Relaxed surfaces of Sr3Se2As2AlNa (P2/m)

Miller indices refer to the conventional cell with roughly a = 7.8 Å, b = 4.3 Å, c = 14.8 Å, beta = 101.3°. A slab's termination, or an adsorbate's site, needn't be the most stable one. Unless it was free, the lattice is the bulk crystal's, which may come from another functional.

A (113) slab (8 Al, 16 As, 8 Na, 16 Se and 24 Sr atoms), relaxed in r2SCAN+rVV10:
72
Lattice="8.9377 0 0 3.8605 19.2914 0 0 0 25.505" pbc="T T F"
Na 10.655 13.509 7.75
As 3.991 15.281 7.733
As 8.158 15.095 7.782
Sr 10.558 17.322 8.028
Sr 6.11 17.532 7.984
Se 8.895 0.349 8.202
Se 4.487 0.361 8.2
Al 6.017 14.248 8.35
Na 6.438 10.782 8.366
Sr 2.199 2.466 8.522
Sr 6.685 2.45 8.519
Se 8.877 4.65 8.674
Se 4.383 4.701 8.722
Sr 2.095 6.806 8.976
Sr 6.636 6.678 9.075
As 3.989 9.415 9.086
As 8.687 8.914 9.346
Al 10.727 10.208 9.551
As 10.813 12.418 10.493
As 6.016 12.777 10.474
Sr 3.84 14.992 10.842
Al 4.071 11.268 10.865
Sr 8.361 14.96 10.853
Na 8.256 11.203 10.99
Se 6.13 17.145 11.122
Se 10.57 17.113 11.107
Sr 3.891 19.271 11.284
Sr 8.35 19.278 11.308
Se 2.241 2.217 11.572
Se 6.729 2.167 11.563
Na 4.383 8.114 11.577
Sr 4.501 4.29 11.81
Sr 8.931 4.357 11.815
Al 8.701 8.043 11.782
As 1.924 6.849 12.071
As 6.695 6.485 12.179
As 4 10.304 13.326
As 8.771 9.94 13.434
Al 1.994 8.747 13.723
Sr 10.702 12.433 13.69
Sr 6.195 12.5 13.695
Na 6.312 8.676 13.928
Se 3.966 14.622 13.942
Se 8.454 14.573 13.933
Sr 6.205 16.803 14.197
Sr 10.665 16.81 14.221
Se 8.426 18.936 14.383
Se 3.986 18.968 14.398
Na 2.44 5.587 14.515
Al 6.625 5.522 14.64
Sr 2.334 1.83 14.652
Sr 6.856 1.797 14.663
As 4.679 4.013 15.031
As 8.82 4.372 15.012
Al 8.906 6.581 15.954
As 2.009 7.876 16.159
As 6.706 7.374 16.419
Sr 4.059 10.112 16.43
Sr 8.6 9.983 16.529
Se 6.312 12.088 16.783
Se 10.756 12.14 16.831
Sr 4.01 14.339 16.986
Sr 8.496 14.323 16.983
Na 4.257 6.007 17.139
Al 4.678 2.541 17.155
Se 6.208 16.429 17.305
Se 10.738 16.44 17.303
Sr 8.446 18.549 17.521
Sr 3.998 18.759 17.477
As 2.537 1.694 17.723
As 6.704 1.508 17.772
Na 8.978 3.281 17.755

A (10-2) slab (8 Al, 16 As, 8 Na, 16 Se and 24 Sr atoms), relaxed in r2SCAN+rVV10:
72
Lattice="8.6703 0 0 0 19.3588 0 0 0 27.1038" pbc="T T F"
Sr 6.503 3.065 7.771
Se 4.364 4.929 7.837
Se 8.642 4.929 7.837
Na 6.503 10.838 7.793
Na 2.168 10.854 7.794
Sr 2.168 7.001 8.165
Sr 6.503 7.097 8.206
As 0.015 9.268 8.661
As 4.321 9.268 8.661
As 2.168 12.673 9.931
As 6.503 12.669 9.905
Al 0.006 11.205 10.242
Al 4.329 11.205 10.242
Sr 4.339 14.915 10.269
Sr 8.666 14.915 10.269
Se 2.168 17.122 10.415
Se 6.503 17.155 10.405
Se 6.503 2.152 10.666
Sr 0.042 19.284 10.803
Sr 4.293 19.284 10.803
Sr 0.068 4.423 10.885
Sr 4.267 4.423 10.885
Al 4.338 8.223 10.913
Al 8.668 8.223 10.913
Se 2.168 2.142 10.98
As 6.503 6.745 11.198
As 2.168 6.761 11.183
As 0.004 10.158 12.508
As 4.331 10.158 12.508
Sr 2.168 12.303 13.039
Sr 6.503 12.309 13.021
Na 2.168 8.608 13.318
Na 6.503 8.615 13.316
Se 0.012 14.562 13.306
Se 4.323 14.562 13.306
Sr 6.503 16.769 13.542
Sr 2.168 16.768 13.562
Na 2.168 5.562 13.788
Na 6.503 5.57 13.786
Se 4.347 18.975 13.798
Se 8.659 18.975 13.798
Sr 2.168 1.869 14.083
Sr 6.503 1.874 14.065
As 4.339 4.02 14.596
As 8.666 4.02 14.596
As 2.168 7.432 15.906
As 6.503 7.417 15.921
Se 6.503 12.036 16.123
Al 0.002 5.955 16.191
Al 4.333 5.955 16.191
Sr 4.403 9.755 16.219
Sr 8.602 9.755 16.219
Sr 4.377 14.253 16.301
Sr 8.628 14.253 16.301
Se 2.168 12.025 16.437
Se 2.168 16.382 16.698
Se 6.503 16.415 16.689
Sr 0.004 18.622 16.835
Sr 4.331 18.622 16.835
Al 4.341 2.973 16.862
Al 8.665 2.973 16.862
As 2.168 1.509 17.199
As 6.503 1.505 17.172
As 4.35 4.91 18.443
As 8.656 4.91 18.443
Sr 2.168 7.081 18.898
Sr 6.503 7.177 18.939
Na 2.168 3.34 19.311
Na 6.503 3.324 19.31
Se 0.029 9.248 19.266
Se 4.307 9.248 19.266
Sr 2.168 11.113 19.332

A (10-1) slab (8 Al, 16 As, 8 Na, 16 Se and 24 Sr atoms), relaxed in r2SCAN+rVV10 with the first 32 atoms held:
72
Lattice="8.6703 0 0 0 15.3379 0 0 0 30.172" pbc="T T F"
Sr 2.168 14.06 12.042
Sr 6.503 14.06 12.042
Se 0 11.95 12.716
Se 4.335 11.95 12.716
Al 0 5.136 12.893
Al 4.335 5.136 12.893
Sr 2.168 9.788 13.352
Sr 6.503 9.788 13.352
As 2.168 3.884 13.674
As 6.503 3.884 13.674
As 0 7.538 13.658
As 4.335 7.538 13.658
Sr 0 1.699 14.373
Sr 4.335 1.699 14.373
Na 2.168 6.401 14.94
Na 6.503 6.401 14.94
Se 2.168 14.937 15.086
Se 6.503 14.937 15.086
Sr 0 12.781 15.735
Sr 4.335 12.781 15.735
Se 2.168 10.625 16.384
Se 6.503 10.625 16.384
Na 2.168 3.824 16.53
Na 6.503 3.824 16.53
Sr 0 8.525 17.097
Sr 4.335 8.525 17.097
As 0 2.687 17.812
As 4.335 2.687 17.812
As 2.168 6.341 17.796
As 6.503 6.341 17.796
Sr 2.168 0.436 18.118
Sr 6.503 0.436 18.118
Se 6.503 1.807 7.778
Sr 4.518 15.124 8.528
Sr 8.488 15.124 8.528
Na 6.503 6.325 8.948
Na 2.168 6.396 8.991
Se 2.168 13.2 8.97
Se 6.503 13.003 9.083
Sr 0.026 11.003 9.797
Sr 4.31 11.003 9.797
As 6.503 8.838 10.317
As 2.168 8.857 10.336
As 0.008 5.259 10.427
As 4.327 5.259 10.427
Sr 6.503 3.011 10.594
Sr 2.168 3.104 10.825
Al 4.343 7.629 11.176
Al 8.663 7.629 11.176
Se 0.037 0.848 11.357
Se 4.298 0.848 11.357
Al 4.336 5.093 18.579
Al 8.669 5.093 18.579
Se 4.367 13.604 18.773
Se 8.639 13.604 18.773
Sr 6.503 11.384 19.303
Sr 2.168 11.479 19.658
Se 4.365 9.353 20.067
Se 8.641 9.353 20.067
Al 4.345 2.644 20.29
Al 8.661 2.644 20.29
Sr 2.168 7.278 20.657
Sr 6.503 7.254 20.659
As 2.168 1.499 21.103
As 4.345 5.019 21.058
As 8.66 5.019 21.058
As 6.503 1.35 21.172
Sr 0.183 14.654 21.641
Sr 4.152 14.654 21.641
Se 2.168 12.683 22.431
Na 2.168 3.927 22.475
Na 6.503 3.855 22.468
